Relaxed structures from a DFT study of SiF adsorbed on Ir(211)

They can include metastable forms and reference structures, such as a clean host or a free molecule. Learned potentials proposed many of the starting structures, and made any amorphous part.

A slab (FIr72Si), relaxed in rev-vdW-DF2 with the first 36 atoms held:
74
Lattice="10.5678 0 0 -2.1136 10.3543 0 0 0 25" pbc="T T F"
Ir 9.511 0.863 6
Ir 7.397 2.589 6
Ir 5.284 4.314 6
Ir 3.17 6.04 6
Ir 1.057 7.766 6
Ir -1.057 9.492 6
Ir 3.523 0 6.788
Ir 1.409 1.726 6.788
Ir -0.705 3.451 6.788
Ir 7.75 5.177 6.788
Ir 5.636 6.903 6.788
Ir 3.523 8.629 6.788
Ir 5.988 0.863 7.575
Ir 3.875 2.589 7.575
Ir 1.761 4.314 7.575
Ir -0.352 6.04 7.575
Ir 8.102 7.766 7.575
Ir 5.988 9.492 7.575
Ir 0 0 8.363
Ir 8.454 1.726 8.363
Ir 6.341 3.451 8.363
Ir 4.227 5.177 8.363
Ir 2.114 6.903 8.363
Ir 0 8.629 8.363
Ir 2.466 0.863 9.151
Ir 0.352 2.589 9.151
Ir 8.806 4.314 9.151
Ir 6.693 6.04 9.151
Ir 4.579 7.766 9.151
Ir 2.466 9.492 9.151
Ir 7.045 0 9.938
Ir 4.932 1.726 9.938
Ir 2.818 3.451 9.938
Ir 0.705 5.177 9.938
Ir -1.409 6.903 9.938
Ir 7.045 8.629 9.938
Ir 9.497 0.845 10.716
Ir 7.387 2.575 10.722
Ir 5.272 4.302 10.722
Ir 3.155 6.023 10.716
Ir 1.05 7.757 10.71
Ir -1.064 9.483 10.71
Ir 1.387 1.701 11.457
Ir 9.832 3.428 11.459
Ir 7.731 5.154 11.475
Ir 5.619 6.868 11.458
Ir 3.503 8.602 11.457
Ir 1.386 10.326 11.453
Ir 1.765 4.32 12.248
Ir -0.356 6.054 12.247
Ir 8.117 7.765 12.247
Ir 5.993 9.496 12.248
Ir 5.987 0.864 12.258
Ir 3.876 2.588 12.258
Ir 8.474 1.7 13.13
Ir 6.303 3.405 13.14
Ir 4.198 5.191 13.13
Ir 2.107 6.905 13.153
Ir -0.011 8.616 13.17
Ir -2.11 10.348 13.153
Ir 2.449 0.841 13.777
Ir 0.352 2.571 13.782
Ir 4.562 7.761 13.782
Ir 2.448 9.471 13.777
Ir 8.878 4.28 13.871
Ir 6.644 6.104 13.871
Ir 4.85 1.626 14.516
Ir 2.765 3.376 14.5
Ir 0.694 5.114 14.503
Ir 9.133 6.871 14.512
Ir 6.985 8.606 14.503
Ir 4.868 10.288 14.5
Si 6.977 4.231 15.222
F 6.701 3.892 16.756
